Relaxed surfaces of NbTa3S6 (P6322)

Miller indices refer to the conventional cell with roughly a = 5.7 Å, c = 12.8 Å. A slab's termination, or an adsorbate's site, needn't be the most stable one. Unless it was free, the lattice is the bulk crystal's, which may come from another functional.

A (0001) slab (4 Nb, 24 S and 12 Ta atoms, net moment 1.3 μB), relaxed in r2SCAN+rVV10:
40
Lattice="5.7518 0 0 0 9.9625 0 0 0 27.5919" pbc="T T F"
Nb 2.856 8.301 7.653
S 4.799 1.672 9.043
S 4.79 4.967 9.042
S 1.904 0.027 9.073
S 1.918 3.326 9.053
S 1.919 6.603 9.071
S 4.81 8.31 9.057
Ta 5.724 0.024 10.63
Ta 2.9 1.692 10.606
Ta 0.003 3.322 10.614
Ta 2.9 4.953 10.624
Ta 5.727 6.616 10.609
Ta 2.867 8.301 10.67
S 1.9 0.013 12.188
S 4.807 1.675 12.205
S 1.907 3.331 12.2
S 4.793 4.96 12.205
S 1.924 6.617 12.19
S 4.796 8.314 12.198
Nb 2.871 1.661 13.794
Nb 0.005 6.642 13.798
S 0.952 1.636 15.402
S 3.832 3.332 15.394
S 0.976 4.994 15.404
S 3.821 6.656 15.387
S 0.969 8.313 15.392
S 3.835 9.941 15.387
Ta 0.009 3.32 16.922
Ta 2.901 1.635 16.983
Ta 2.904 5.005 16.962
Ta 5.727 6.673 16.986
Ta 2.873 8.303 16.978
Ta 5.728 9.934 16.968
S 0.957 1.622 18.521
S 3.818 3.329 18.535
S 0.972 5.009 18.519
S 3.829 6.653 18.549
S 0.958 8.307 18.538
S 3.838 9.948 18.55
Nb 0.02 3.32 19.939

A (0001) slab (2 Nb, 12 S and 6 Ta atoms, net moment 1.5 μB), relaxed in r2SCAN+rVV10 with the first 10 atoms held:
20
Lattice="5.7518 0 0 -2.8759 4.9812 0 0 0 25.9881" pbc="T T F"
S 3.846 0.007 10.588
S 0.959 1.646 10.588
S 3.822 3.327 10.588
Nb 0 3.321 12.192
S 1.905 0.007 13.796
S 4.793 1.646 13.796
S 1.93 3.327 13.796
Ta 2.876 1.66 15.349
Ta 0 0 15.365
Ta 0 3.321 15.382
S 3.836 0.005 7.466
S 0.963 1.657 7.466
S 3.829 3.319 7.466
Ta 0 0 9.01
Ta 2.876 1.66 9.016
Ta 0 3.321 9.003
S -0.929 1.656 16.958
S 1.906 3.349 16.958
S -0.978 4.958 16.958
Nb 2.876 1.66 18.434

A (10-10) slab (6 Nb, 36 S and 18 Ta atoms), relaxed in r2SCAN+rVV10:
60
Lattice="5.7518 0 0 0 12.6919 0 0 0 29.8437" pbc="T T F"
S 1.551 6.217 7.384
S 3.65 1.192 7.456
S 4.271 4.558 7.589
Ta 0.624 4.601 8.737
Nb 3.021 3.139 9.05
S 0.846 11.288 9.01
S 0.807 1.907 9.113
S 4.867 7.811 9.114
Ta 3.089 6.123 9.216
Ta 2.647 0.247 9.254
Nb 0.003 9.49 10.568
S 2.016 7.91 10.663
S 3.793 11.208 10.652
Ta 5.719 0.097 10.794
S 2.048 4.61 10.834
S 3.822 1.657 10.873
Ta 0.15 6.327 10.88
Ta 2.815 0.032 12.436
S 4.835 4.786 12.449
Ta 2.926 6.354 12.415
S 4.818 7.974 12.437
S 0.909 11.14 12.397
S 0.941 1.617 12.458
Ta 5.716 0.003 14.08
S 3.794 1.6 14.098
Nb 5.751 3.198 14.135
S 1.96 4.794 14.109
Ta 0.031 6.389 14.102
S 1.958 7.92 14.059
S 3.795 11.148 14.052
Nb 2.875 9.544 15.718
S 0.914 11.14 15.744
Ta 2.843 0.043 15.751
S 0.916 1.574 15.794
S 4.831 4.802 15.801
Ta 2.91 6.349 15.773
S 4.832 7.946 15.755
Ta 5.7 0.008 17.438
S 3.808 1.628 17.416
Ta 0.059 6.378 17.417
S 1.933 7.963 17.395
S 3.791 11.132 17.404
S 1.965 4.794 17.456
S 4.804 8.003 18.981
S 0.826 10.956 19.019
Ta 2.724 12.673 18.973
Ta 2.907 6.443 19.059
S 0.858 1.564 19.19
S 4.833 4.863 19.201
Nb 2.871 3.144 19.285
Ta 0.227 6.593 20.599
Ta 5.537 12.469 20.637
S 3.759 1.465 20.739
S 2.067 8.253 20.74
S 2.028 4.942 20.843
Nb 5.606 9.485 20.803
Ta 2.25 10.947 21.116
S 4.355 10.904 22.263
S 4.977 7.539 22.397
S 1.323 12.563 22.469

A (10-13) slab (8 Nb, 48 S and 24 Ta atoms, net moment 1.6 μB), relaxed in r2SCAN+rVV10 with the first 29 atoms held:
80
Lattice="5.7518 0 0 2.8759 19.6061 0 0 0 27.6555" pbc="T T F"
Ta 2.876 13.579 11.468
S 7.669 15.882 11.593
S 0.946 0.867 11.901
Ta 5.752 3.143 12.006
S 0.971 5.441 12.135
S 4.806 10.048 12.43
Ta 5.752 12.324 12.556
S 4.806 14.6 12.681
S 6.722 19.207 12.977
Ta 2.876 1.899 13.106
S 3.822 4.175 13.21
S 1.917 8.766 13.518
Ta 2.876 11.069 13.643
S 7.657 13.334 13.756
Nb 2.876 15.644 13.899
S 3.835 17.958 14.038
Ta 5.752 0.623 14.168
S 0.959 2.893 14.298
Nb 5.752 5.208 14.437
S 4.781 7.517 14.579
Ta 5.752 9.782 14.693
S 4.793 12.085 14.817
S 6.698 16.677 15.126
Ta 5.752 18.952 15.23
S 3.846 1.644 15.359
S 1.93 6.251 15.655
Ta 2.876 8.527 15.78
S 1.93 10.804 15.906
S 3.846 15.411 16.201
S 1.475 7.06 6.609
S 6.314 10.493 7.344
Nb 1.509 5.055 7.883
Ta 5.689 8.252 8.048
Nb 5.808 12.662 8.137
S 4.796 15.124 8.064
S 4.947 19.432 8.178
Ta 5.83 17.335 8.535
S 3.833 4.659 8.583
S 3.651 9.364 8.817
Ta 2.993 7.02 8.892
S 7.669 13.846 9.175
S 7.797 18.341 9.285
Ta 2.881 16.087 9.424
S 0.928 3.396 9.679
Ta 5.662 5.724 9.973
S 6.693 7.992 10.116
S 4.785 12.547 10.302
Ta 5.75 14.855 10.427
S 4.756 17.114 10.636
Nb 5.779 19.441 10.578
S 3.818 2.16 10.801
Ta 2.856 4.431 10.926
S 3.781 6.719 11.194
Nb 2.884 9.058 11.212
S 1.901 11.331 11.359
Ta 2.91 17.689 16.354
S 0.961 0.37 16.466
S 4.72 4.958 16.64
Ta 5.758 7.235 16.879
S 4.79 9.517 16.995
S 6.765 14.125 17.033
Nb 5.753 11.813 17.232
Ta 5.742 16.37 17.418
S 1.852 3.669 17.529
S 6.709 18.66 17.539
Nb 2.889 1.372 17.769
Ta 2.848 5.941 17.914
S 1.927 8.228 18.057
Ta 2.812 15.172 18.313
S 3.766 12.983 18.649
S 3.841 17.359 18.648
Ta 5.786 4.723 18.774
S 4.835 2.544 19.143
S 4.767 6.898 19.146
Ta 5.927 13.714 19.191
S 6.737 11.563 19.449
Ta 2.67 3.288 19.7
S 6.733 15.957 19.739
S 1.869 1.132 19.97
S 1.84 5.509 20.239

A (11-24) slab (10 Nb, 60 S and 30 Ta atoms, net moment 2.1 μB), relaxed in r2SCAN+rVV10:
100
Lattice="9.9625 0 0 0 17.1295 0 0 0 24.1753" pbc="T T F"
S 9.96 2.349 7.175
S 6.66 2.383 7.192
S 1.61 10.396 7.235
S 5.01 15.584 7.397
S 8.299 15.733 7.361
S 3.314 2.247 7.454
S 1.627 15.443 7.465
Nb 8.328 4.079 7.885
S 5.03 10.158 7.907
Nb 1.647 12.874 7.906
Ta 0.094 0.201 8.043
S 8.352 10.386 8.042
Ta 3.295 0.024 8.131
Ta 6.571 0.229 8.05
S 9.949 6.202 8.135
S 3.322 6.295 8.098
Ta 6.847 8.539 8.095
Ta 0.101 8.64 8.107
Ta 3.091 8.66 8.119
S 6.664 6.125 8.15
S 6.636 13.462 9.537
S 3.339 13.411 9.575
S 9.93 13.441 9.567
S 8.323 0.658 9.667
S 1.614 0.569 9.849
S 5.005 0.584 9.828
Nb 6.625 10.951 9.822
Nb 3.302 2.409 9.873
Ta 4.969 15.245 9.948
Ta 8.299 15.283 9.878
Ta 8.289 6.638 10.018
Ta 1.672 6.665 9.972
Ta 4.992 6.676 9.969
Ta 1.667 15.226 10.003
S 1.643 4.231 10.306
S 4.979 4.237 10.305
S 8.303 4.173 10.346
S 6.647 8.447 10.442
S 3.362 8.503 10.408
S 9.915 8.462 10.414
S 1.648 11.465 11.69
S 4.982 11.454 11.704
S 8.296 11.482 11.671
S 3.339 15.684 11.746
S 6.638 15.707 11.707
S 9.937 15.689 11.728
Nb 8.302 0.42 12.088
Ta 3.316 4.74 12.111
Ta 6.631 4.685 12.109
Ta 9.96 4.71 12.111
Nb 1.653 8.984 12.088
Ta 3.316 13.229 12.064
Ta 6.631 13.284 12.066
Ta 9.96 13.258 12.065
S 3.339 2.285 12.429
S 9.937 2.28 12.447
S 6.638 2.262 12.468
S 1.648 6.504 12.486
S 4.982 6.515 12.471
S 8.296 6.486 12.505
S 6.647 9.522 13.733
S 3.362 9.465 13.767
S 9.915 9.507 13.761
S 8.303 13.795 13.83
S 1.643 13.738 13.869
S 4.979 13.732 13.871
Ta 1.667 2.743 14.173
Ta 4.969 2.723 14.227
Ta 1.672 11.304 14.203
Ta 4.992 11.292 14.206
Ta 8.289 11.331 14.157
S 1.614 0.27 14.326
S 5.005 0.255 14.347
Ta 8.299 2.686 14.297
Nb 3.302 15.56 14.302
Nb 6.625 7.018 14.353
S 8.323 0.181 14.509
S 6.636 4.507 14.638
S 9.93 4.528 14.609
S 3.339 4.557 14.6
Ta 3.295 0.815 16.044
S 6.664 11.843 16.025
S 9.949 11.766 16.04
Ta 0.094 0.639 16.133
Ta 6.571 0.61 16.125
S 8.352 7.583 16.133
Ta 0.101 9.328 16.069
Ta 3.091 9.309 16.056
Ta 6.847 9.43 16.081
S 3.322 11.674 16.078
Nb 1.647 5.094 16.269
S 5.03 7.81 16.268
Nb 8.328 13.89 16.291
S 1.627 2.526 16.71
S 3.314 15.722 16.721
S 8.299 2.236 16.814
S 5.01 2.385 16.778
S 1.61 7.573 16.94
S 6.66 15.586 16.983
S 9.96 15.62 17.001
